Relaxed structures from a DFT study of ZnMe2 adsorbed on bare Mo(110)

They can include metastable forms and reference structures, such as a clean host or a free molecule. Learned potentials proposed many of the starting structures, and made any amorphous part.

A slab (C2H6Mo64Zn), relaxed in r2SCAN+rVV10 with the first 32 atoms held:
73
Lattice="10.8912 0 0 -3.6304 10.2683 0 0 0 28" pbc="T T F"
Mo 0.908 1.284 5
Mo 3.63 1.284 5
Mo 6.353 1.284 5
Mo 9.076 1.284 5
Mo 0 3.851 5
Mo 2.723 3.851 5
Mo 5.446 3.851 5
Mo 8.168 3.851 5
Mo -0.908 6.418 5
Mo 1.815 6.418 5
Mo 4.538 6.418 5
Mo 7.261 6.418 5
Mo -1.815 8.985 5
Mo 0.908 8.985 5
Mo 3.63 8.985 5
Mo 6.353 8.985 5
Mo 0 0 7.223
Mo 2.723 0 7.223
Mo 5.446 0 7.223
Mo 8.168 0 7.223
Mo -0.908 2.567 7.223
Mo 1.815 2.567 7.223
Mo 4.538 2.567 7.223
Mo 7.261 2.567 7.223
Mo -1.815 5.134 7.223
Mo 0.908 5.134 7.223
Mo 3.63 5.134 7.223
Mo 6.353 5.134 7.223
Mo -2.723 7.701 7.223
Mo 0 7.701 7.223
Mo 2.723 7.701 7.223
Mo 5.446 7.701 7.223
Mo 6.351 1.285 9.447
Mo 2.718 3.845 9.439
Mo 8.165 3.852 9.446
Mo -0.905 6.417 9.447
Mo 0.91 8.983 9.446
Mo 6.356 8.989 9.446
Mo 0.906 1.282 9.46
Mo 3.636 1.278 9.454
Mo 9.072 1.289 9.455
Mo -0.007 3.854 9.453
Mo 5.428 3.862 9.466
Mo 1.832 6.405 9.465
Mo 4.544 6.426 9.455
Mo 7.255 6.422 9.459
Mo -1.809 8.983 9.455
Mo 3.637 8.981 9.459
Mo 0.008 0.01 11.573
Mo 5.444 -0.001 11.588
Mo 8.162 0.023 11.574
Mo 1.8 2.546 11.555
Mo 4.542 2.543 11.578
Mo 7.26 2.575 11.589
Mo 9.97 2.571 11.59
Mo -1.815 5.133 11.588
Mo 0.883 5.129 11.577
Mo 6.361 5.13 11.573
Mo -2.699 7.703 11.575
Mo 0.008 7.703 11.589
Mo 2.716 7.706 11.573
Mo -0.9 10.257 11.59
Mo 3.604 5.099 11.724
Mo 5.479 7.748 11.662
Zn 4.551 6.442 13.677
H 6.077 8.625 14.027
C 3.374 4.767 14.135
H 3.745 3.743 14.208
H 2.284 4.759 14.195
C 5.548 7.863 14.614
H 3.682 5.226 15.1
H 6.297 7.366 15.233
H 4.822 8.393 15.234

A slab (C2H6Mo64Zn), relaxed in r2SCAN+rVV10 with the first 32 atoms held:
73
Lattice="10.8912 0 0 -3.6304 10.2683 0 0 0 28" pbc="T T F"
Mo 0.908 1.284 5
Mo 3.63 1.284 5
Mo 6.353 1.284 5
Mo 9.076 1.284 5
Mo 0 3.851 5
Mo 2.723 3.851 5
Mo 5.446 3.851 5
Mo 8.168 3.851 5
Mo -0.908 6.418 5
Mo 1.815 6.418 5
Mo 4.538 6.418 5
Mo 7.261 6.418 5
Mo -1.815 8.985 5
Mo 0.908 8.985 5
Mo 3.63 8.985 5
Mo 6.353 8.985 5
Mo 0 0 7.223
Mo 2.723 0 7.223
Mo 5.446 0 7.223
Mo 8.168 0 7.223
Mo -0.908 2.567 7.223
Mo 1.815 2.567 7.223
Mo 4.538 2.567 7.223
Mo 7.261 2.567 7.223
Mo -1.815 5.134 7.223
Mo 0.908 5.134 7.223
Mo 3.63 5.134 7.223
Mo 6.353 5.134 7.223
Mo -2.723 7.701 7.223
Mo 0 7.701 7.223
Mo 2.723 7.701 7.223
Mo 5.446 7.701 7.223
Mo 3.63 1.28 9.449
Mo 4.538 6.421 9.45
Mo 0.908 8.982 9.446
Mo 3.63 8.988 9.446
Mo 0.906 1.29 9.456
Mo 6.349 1.287 9.45
Mo 9.079 1.281 9.451
Mo 2.737 3.842 9.47
Mo 8.168 3.848 9.458
Mo 0 3.853 9.458
Mo 5.431 3.859 9.47
Mo -0.911 6.42 9.45
Mo 1.819 6.414 9.45
Mo 7.262 6.411 9.456
Mo -1.816 8.988 9.458
Mo 6.354 8.981 9.458
Mo -0.002 0.01 11.595
Mo 8.179 0.005 11.585
Mo -0.897 2.561 11.595
Mo 1.805 2.565 11.592
Mo 7.286 2.57 11.566
Mo 0.881 5.131 11.565
Mo 6.363 5.135 11.593
Mo 9.064 5.14 11.596
Mo -0.011 7.695 11.585
Mo 2.704 7.73 11.567
Mo 5.462 7.715 11.566
Mo 8.17 7.691 11.594
Mo 1.833 10.239 11.567
Mo -0.924 10.254 11.566
Mo 4.543 2.519 11.667
Mo 3.627 5.183 11.669
H 5.091 1.33 13.632
H 3.082 6.369 13.624
Zn 4.077 3.846 13.883
C 4.732 2.063 14.385
C 3.416 5.628 14.381
H 3.939 1.556 14.935
H 5.597 2.246 15.027
H 2.534 5.449 15.001
H 4.199 6.128 14.952

A slab (C2H6Mo64Zn), relaxed in r2SCAN+rVV10 with the first 32 atoms held:
73
Lattice="10.8912 0 0 -3.6304 10.2683 0 0 0 28" pbc="T T F"
Mo 0.908 1.284 5
Mo 3.63 1.284 5
Mo 6.353 1.284 5
Mo 9.076 1.284 5
Mo 0 3.851 5
Mo 2.723 3.851 5
Mo 5.446 3.851 5
Mo 8.168 3.851 5
Mo -0.908 6.418 5
Mo 1.815 6.418 5
Mo 4.538 6.418 5
Mo 7.261 6.418 5
Mo -1.815 8.985 5
Mo 0.908 8.985 5
Mo 3.63 8.985 5
Mo 6.353 8.985 5
Mo 0 0 7.223
Mo 2.723 0 7.223
Mo 5.446 0 7.223
Mo 8.168 0 7.223
Mo -0.908 2.567 7.223
Mo 1.815 2.567 7.223
Mo 4.538 2.567 7.223
Mo 7.261 2.567 7.223
Mo -1.815 5.134 7.223
Mo 0.908 5.134 7.223
Mo 3.63 5.134 7.223
Mo 6.353 5.134 7.223
Mo -2.723 7.701 7.223
Mo 0 7.701 7.223
Mo 2.723 7.701 7.223
Mo 5.446 7.701 7.223
Mo 9.077 1.285 9.447
Mo 0.001 3.86 9.435
Mo 5.462 3.854 9.448
Mo 1.814 6.416 9.448
Mo -1.82 8.972 9.446
Mo 3.628 8.976 9.436
Mo 0.923 1.28 9.46
Mo 3.629 1.284 9.458
Mo 6.349 1.29 9.454
Mo 2.731 3.845 9.465
Mo 8.164 3.856 9.453
Mo -0.911 6.421 9.454
Mo 4.538 6.413 9.458
Mo 7.26 6.418 9.46
Mo 0.901 8.984 9.457
Mo 6.358 8.979 9.453
Mo 2.748 0.015 11.626
Mo 10.869 0.011 11.608
Mo 4.533 2.531 11.629
Mo 7.248 2.549 11.609
Mo -0.893 2.577 11.581
Mo 1.792 2.582 11.623
Mo 0.909 5.126 11.574
Mo 3.617 5.144 11.582
Mo 6.344 5.122 11.592
Mo 9.071 5.129 11.584
Mo -2.711 7.712 11.59
Mo 0.003 7.723 11.589
Mo 2.732 7.706 11.581
Mo 5.468 7.694 11.593
Mo 1.879 10.23 11.582
Mo 4.526 10.262 11.589
C 3.016 1.707 13.34
H 2.964 0.661 13.736
H 3.982 2.103 13.744
Zn 9.321 1.127 13.779
H 2.232 2.255 13.903
C 9.224 1.25 15.718
H 9.095 2.292 16.018
H 8.373 0.671 16.083
H 10.136 0.86 16.174

A slab (C2H6Mo64Zn), relaxed in r2SCAN+rVV10 with the first 32 atoms held:
73
Lattice="10.8912 0 0 -3.6304 10.2683 0 0 0 28" pbc="T T F"
Mo 0.908 1.284 5
Mo 3.63 1.284 5
Mo 6.353 1.284 5
Mo 9.076 1.284 5
Mo 0 3.851 5
Mo 2.723 3.851 5
Mo 5.446 3.851 5
Mo 8.168 3.851 5
Mo -0.908 6.418 5
Mo 1.815 6.418 5
Mo 4.538 6.418 5
Mo 7.261 6.418 5
Mo -1.815 8.985 5
Mo 0.908 8.985 5
Mo 3.63 8.985 5
Mo 6.353 8.985 5
Mo 0 0 7.223
Mo 2.723 0 7.223
Mo 5.446 0 7.223
Mo 8.168 0 7.223
Mo -0.908 2.567 7.223
Mo 1.815 2.567 7.223
Mo 4.538 2.567 7.223
Mo 7.261 2.567 7.223
Mo -1.815 5.134 7.223
Mo 0.908 5.134 7.223
Mo 3.63 5.134 7.223
Mo 6.353 5.134 7.223
Mo -2.723 7.701 7.223
Mo 0 7.701 7.223
Mo 2.723 7.701 7.223
Mo 5.446 7.701 7.223
Mo 0.909 1.285 9.448
Mo 2.722 3.841 9.435
Mo 8.152 3.847 9.449
Mo 4.537 6.416 9.447
Mo 0.912 8.997 9.446
Mo 6.355 8.993 9.436
Mo 3.634 1.28 9.454
Mo 6.354 1.284 9.46
Mo 9.076 1.288 9.458
Mo 5.45 3.846 9.453
Mo -0.008 3.856 9.465
Mo -0.906 6.417 9.458
Mo 1.8 6.421 9.46
Mo 7.265 6.41 9.454
Mo -1.808 8.986 9.457
Mo 3.626 8.991 9.453
Mo 8.146 0.007 11.593
Mo -0.894 2.558 11.582
Mo 1.814 2.575 11.574
Mo 4.543 2.573 11.584
Mo 7.27 2.579 11.591
Mo 0.931 5.119 11.624
Mo 3.616 5.125 11.582
Mo -1.81 5.17 11.629
Mo 6.365 5.152 11.609
Mo -0.025 7.686 11.626
Mo 2.745 7.69 11.608
Mo 5.458 7.707 11.589
Mo 8.105 7.739 11.582
Mo -0.911 10.246 11.589
Mo 1.803 10.258 11.59
Mo 7.252 10.264 11.581
C -0.293 5.994 13.34
H -1.259 5.598 13.745
H -0.241 7.04 13.736
Zn 4.283 6.581 13.78
H 0.491 5.446 13.902
C 4.409 6.489 15.72
H 4.582 5.458 16.033
H 5.243 7.106 16.062
H 3.49 6.853 16.182

A slab (C2H6Mo64Zn), relaxed in rev-vdW-DF2 with the first 32 atoms held:
73
Lattice="10.9054 0 0 -3.6351 10.2817 0 0 0 28.0364" pbc="T T F"
Mo 0.909 1.286 5.007
Mo 3.635 1.286 5.007
Mo 6.361 1.286 5.007
Mo 9.088 1.286 5.007
Mo 0 3.856 5.007
Mo 2.727 3.856 5.007
Mo 5.453 3.856 5.007
Mo 8.179 3.856 5.007
Mo -0.909 6.426 5.007
Mo 1.817 6.426 5.007
Mo 4.544 6.426 5.007
Mo 7.27 6.426 5.007
Mo -1.817 8.997 5.007
Mo 0.909 8.997 5.007
Mo 3.635 8.997 5.007
Mo 6.361 8.997 5.007
Mo 0 0 7.232
Mo 2.727 0 7.232
Mo 5.453 0 7.232
Mo 8.179 0 7.232
Mo -0.909 2.57 7.232
Mo 1.817 2.57 7.232
Mo 4.544 2.57 7.232
Mo 7.27 2.57 7.232
Mo -1.817 5.141 7.232
Mo 0.909 5.141 7.232
Mo 3.635 5.141 7.232
Mo 6.361 5.141 7.232
Mo -2.727 7.711 7.232
Mo 0 7.711 7.232
Mo 2.727 7.711 7.232
Mo 5.453 7.711 7.232
Mo 0.909 1.285 9.469
Mo 3.639 1.279 9.462
Mo 6.361 1.285 9.457
Mo 9.084 1.291 9.462
Mo -0.008 3.857 9.462
Mo 2.724 3.853 9.453
Mo 5.439 3.864 9.473
Mo 8.175 3.858 9.458
Mo -0.909 6.426 9.457
Mo 1.83 6.416 9.473
Mo 4.544 6.426 9.474
Mo 7.258 6.436 9.473
Mo -1.81 8.994 9.462
Mo 0.913 8.994 9.457
Mo 3.648 8.988 9.473
Mo 6.363 8.999 9.453
Mo 0.012 0.017 11.579
Mo 8.177 0.025 11.583
Mo 4.545 2.546 11.583
Mo 1.806 2.554 11.579
Mo 7.27 2.574 11.602
Mo 9.985 2.579 11.601
Mo 0.884 5.134 11.583
Mo 6.368 5.136 11.587
Mo 9.084 5.14 11.602
Mo -2.702 7.718 11.583
Mo 0.003 7.712 11.602
Mo 2.72 7.716 11.586
Mo -0.897 10.273 11.601
Mo 1.818 10.278 11.602
Mo 3.605 5.098 11.715
Mo 5.483 7.754 11.715
H 2.925 4.133 13.799
Zn 4.549 6.423 13.759
H 6.165 8.717 13.801
C 3.459 4.882 14.421
C 5.636 7.965 14.422
H 4.165 4.309 15.04
H 2.688 5.358 15.045
H 6.411 7.49 15.043
H 4.929 8.533 15.045

A slab (C2H6Mo64Zn), relaxed in vdW-DF2 with the first 32 atoms held:
73
Lattice="11.1831 0 0 -3.7277 10.5435 0 0 0 28.7504" pbc="T T F"
Mo 0.932 1.318 5.134
Mo 3.727 1.318 5.134
Mo 6.523 1.318 5.134
Mo 9.319 1.318 5.134
Mo 0 3.954 5.134
Mo 2.796 3.954 5.134
Mo 5.592 3.954 5.134
Mo 8.387 3.954 5.134
Mo -0.932 6.59 5.134
Mo 1.864 6.59 5.134
Mo 4.66 6.59 5.134
Mo 7.456 6.59 5.134
Mo -1.864 9.226 5.134
Mo 0.932 9.226 5.134
Mo 3.727 9.226 5.134
Mo 6.523 9.226 5.134
Mo 0 0 7.417
Mo 2.796 0 7.417
Mo 5.592 0 7.417
Mo 8.387 0 7.417
Mo -0.932 2.636 7.417
Mo 1.864 2.636 7.417
Mo 4.66 2.636 7.417
Mo 7.456 2.636 7.417
Mo -1.864 5.272 7.417
Mo 0.932 5.272 7.417
Mo 3.727 5.272 7.417
Mo 6.523 5.272 7.417
Mo -2.796 7.907 7.417
Mo 0 7.907 7.417
Mo 2.796 7.907 7.417
Mo 5.592 7.907 7.417
Mo 0.932 1.318 9.714
Mo 3.731 1.313 9.709
Mo 6.524 1.318 9.702
Mo 9.316 1.323 9.709
Mo -0.006 3.955 9.709
Mo 2.795 3.953 9.702
Mo 5.58 3.96 9.717
Mo 8.386 3.955 9.703
Mo -0.932 6.59 9.702
Mo 1.874 6.581 9.717
Mo 4.66 6.59 9.726
Mo 7.446 6.598 9.717
Mo -1.858 9.224 9.709
Mo 0.934 9.224 9.703
Mo 3.739 9.219 9.717
Mo 6.524 9.226 9.701
Mo 0.009 0.013 11.882
Mo 8.385 0.021 11.879
Mo 1.855 2.623 11.882
Mo 4.662 2.615 11.879
Mo 7.455 2.64 11.9
Mo 10.243 2.642 11.897
Mo 0.911 5.267 11.879
Mo 6.535 5.263 11.883
Mo 9.316 5.27 11.9
Mo -2.775 7.912 11.879
Mo 0.004 7.909 11.9
Mo 2.784 7.916 11.882
Mo -0.924 10.538 11.897
Mo 1.864 10.539 11.9
Mo 3.708 5.242 11.996
Mo 5.612 7.936 11.996
Zn 4.663 6.588 14.169
H 3.04 4.291 14.403
H 6.287 8.882 14.406
C 3.57 5.047 14.984
C 5.754 8.128 14.987
H 4.302 4.53 15.609
H 2.834 5.564 15.604
H 6.487 7.611 15.609
H 5.021 8.648 15.609

A slab (C2H6Mo64Zn), relaxed in rev-vdW-DF2 with the first 32 atoms held:
73
Lattice="10.9054 0 0 -3.6351 10.2817 0 0 0 28.0364" pbc="T T F"
Mo 0.909 1.286 5.007
Mo 3.635 1.286 5.007
Mo 6.361 1.286 5.007
Mo 9.088 1.286 5.007
Mo 0 3.856 5.007
Mo 2.727 3.856 5.007
Mo 5.453 3.856 5.007
Mo 8.179 3.856 5.007
Mo -0.909 6.426 5.007
Mo 1.817 6.426 5.007
Mo 4.544 6.426 5.007
Mo 7.27 6.426 5.007
Mo -1.817 8.997 5.007
Mo 0.909 8.997 5.007
Mo 3.635 8.997 5.007
Mo 6.361 8.997 5.007
Mo 0 0 7.232
Mo 2.727 0 7.232
Mo 5.453 0 7.232
Mo 8.179 0 7.232
Mo -0.909 2.57 7.232
Mo 1.817 2.57 7.232
Mo 4.544 2.57 7.232
Mo 7.27 2.57 7.232
Mo -1.817 5.141 7.232
Mo 0.909 5.141 7.232
Mo 3.635 5.141 7.232
Mo 6.361 5.141 7.232
Mo -2.727 7.711 7.232
Mo 0 7.711 7.232
Mo 2.727 7.711 7.232
Mo 5.453 7.711 7.232
Mo 0.001 3.864 9.446
Mo 3.633 8.988 9.446
Mo 0.925 1.282 9.47
Mo 3.634 1.286 9.466
Mo 6.358 1.292 9.465
Mo 9.089 1.287 9.459
Mo 2.735 3.849 9.477
Mo 5.47 3.858 9.459
Mo 8.175 3.859 9.464
Mo -0.912 6.429 9.465
Mo 1.817 6.424 9.461
Mo 4.543 6.422 9.469
Mo 7.269 6.426 9.471
Mo -1.821 8.983 9.456
Mo 0.901 8.995 9.468
Mo 6.366 8.99 9.462
Mo 2.753 0.017 11.64
Mo 10.889 0.003 11.614
Mo 4.538 2.531 11.642
Mo -0.901 2.577 11.599
Mo 1.786 2.59 11.633
Mo 7.256 2.555 11.62
Mo 0.91 5.134 11.59
Mo 3.626 5.15 11.594
Mo 6.352 5.129 11.605
Mo 9.086 5.134 11.596
Mo -2.716 7.722 11.605
Mo 0.002 7.733 11.603
Mo 2.736 7.714 11.596
Mo 5.473 7.706 11.605
Mo 1.882 10.243 11.592
Mo 4.534 10.279 11.606
C 3.012 1.716 13.351
H 2.956 0.663 13.753
Zn 9.428 1.052 13.832
H 3.984 2.117 13.759
H 2.219 2.272 13.913
C 9.336 1.158 15.79
H 8.378 0.746 16.136
H 9.414 2.207 16.108
H 10.159 0.581 16.237

A slab (C2H6Mo64Zn), relaxed in vdW-DF2 with the first 32 atoms held:
73
Lattice="11.1831 0 0 -3.7277 10.5435 0 0 0 28.7504" pbc="T T F"
Mo 0.932 1.318 5.134
Mo 3.727 1.318 5.134
Mo 6.523 1.318 5.134
Mo 9.319 1.318 5.134
Mo 0 3.954 5.134
Mo 2.796 3.954 5.134
Mo 5.592 3.954 5.134
Mo 8.387 3.954 5.134
Mo -0.932 6.59 5.134
Mo 1.864 6.59 5.134
Mo 4.66 6.59 5.134
Mo 7.456 6.59 5.134
Mo -1.864 9.226 5.134
Mo 0.932 9.226 5.134
Mo 3.727 9.226 5.134
Mo 6.523 9.226 5.134
Mo 0 0 7.417
Mo 2.796 0 7.417
Mo 5.592 0 7.417
Mo 8.387 0 7.417
Mo -0.932 2.636 7.417
Mo 1.864 2.636 7.417
Mo 4.66 2.636 7.417
Mo 7.456 2.636 7.417
Mo -1.864 5.272 7.417
Mo 0.932 5.272 7.417
Mo 3.727 5.272 7.417
Mo 6.523 5.272 7.417
Mo -2.796 7.907 7.417
Mo 0 7.907 7.417
Mo 2.796 7.907 7.417
Mo 5.592 7.907 7.417
Mo 0.948 1.318 9.715
Mo 3.724 1.32 9.717
Mo 6.521 1.325 9.707
Mo 9.321 1.319 9.707
Mo 2.802 3.948 9.721
Mo 0.003 3.961 9.691
Mo 5.607 3.955 9.706
Mo 8.385 3.958 9.709
Mo -0.936 6.592 9.71
Mo 1.863 6.588 9.705
Mo 4.659 6.586 9.712
Mo 7.454 6.59 9.714
Mo -1.867 9.215 9.703
Mo 0.924 9.224 9.711
Mo 3.725 9.218 9.691
Mo 6.527 9.219 9.706
Mo 2.82 0.009 11.936
Mo 8.376 0.005 11.912
Mo -0.922 2.639 11.901
Mo 4.663 2.599 11.938
Mo 7.429 2.628 11.908
Mo 1.839 2.653 11.937
Mo 0.937 5.26 11.886
Mo 3.72 5.287 11.886
Mo 6.516 5.266 11.904
Mo 9.322 5.259 11.89
Mo -2.791 7.918 11.903
Mo -0.002 7.933 11.896
Mo 2.803 7.912 11.895
Mo 5.612 7.9 11.899
Mo 1.932 10.504 11.885
Mo 7.438 10.538 11.911
C 3.035 1.798 13.779
H 2.989 0.749 14.142
H 4.008 2.185 14.148
Zn 9.773 1.004 14.222
H 2.267 2.339 14.357
C 9.649 1.155 16.222
H 9.545 2.205 16.5
H 8.778 0.598 16.572
H 10.55 0.744 16.678
